Relaxed point defects in CaNi4Zn (Cmmm)

Each is one defect in a periodic cell, named by the atoms that it adds and removes. Nearby atoms may have rearranged, and its site needn't be the most stable one. Unless it was free, the lattice is the bulk crystal's, which may come from another functional.

One interstitial B atom (BCa8Ni32Zn8, net moment 1 μB), relaxed in r2SCAN with the lattice free:
49
Lattice="4.9233 -0.0232 7.8824 -4.9233 0.0232 7.8824 -4.8821 -8.6932 0" pbc="T T T"
Ni -1.223 -2.187 1.94
Ni -3.664 -6.533 2.024
Ni -2.078 -7.363 3.925
B -3.664 -6.533 3.925
Ni -5.249 -5.703 3.925
Ca -2.391 -4.321 3.925
Ni -0.028 -2.778 3.925
Ni -2.417 -1.595 3.925
Ca -0.054 -0.052 3.925
Ni -3.664 -6.533 5.825
Ni -1.144 -6.566 5.937
Ni -6.183 -6.5 5.937
Zn 0.01 -4.375 5.913
Zn -4.928 -4.332 5.944
Ni -3.682 -2.185 5.876
Ni -1.223 -2.187 5.91
Ni 1.237 -2.188 5.876
Zn -2.455 0.002 5.913
Zn 2.483 -0.041 5.944
Ni -2.462 -7.114 7.837
Ni -4.865 -5.952 7.837
Ni -7.386 -7.091 7.894
Ni 0.059 -5.975 7.894
Ca -2.439 -4.356 7.865
Ni 0.036 -2.77 7.861
Ni -4.888 -2.746 7.871
Ni -2.481 -1.603 7.861
Ni 2.442 -1.627 7.871
Ca -0.006 -0.017 7.865
Ni -6.067 -6.543 9.794
Ni -3.664 -6.533 9.827
Ni -1.26 -6.524 9.794
Zn -4.913 -4.352 9.818
Zn -0.004 -4.356 9.788
Ni -1.223 -2.187 9.832
Zn -2.441 -0.018 9.788
Zn 2.468 -0.021 9.818
Ni -3.687 -2.164 9.855
Ni 1.242 -2.209 9.855
Ni -2.446 -7.074 11.807
Ni -4.881 -5.993 11.807
Ca -2.583 -4.247 11.807
Ni -0.032 -2.886 11.807
Ni -2.414 -1.487 11.807
Ca 0.138 -0.126 11.807
Ni -3.664 -6.533 13.787
Ni -1.223 -2.187 13.782
Ca -2.439 -4.356 15.749
Ca -0.006 -0.017 15.749
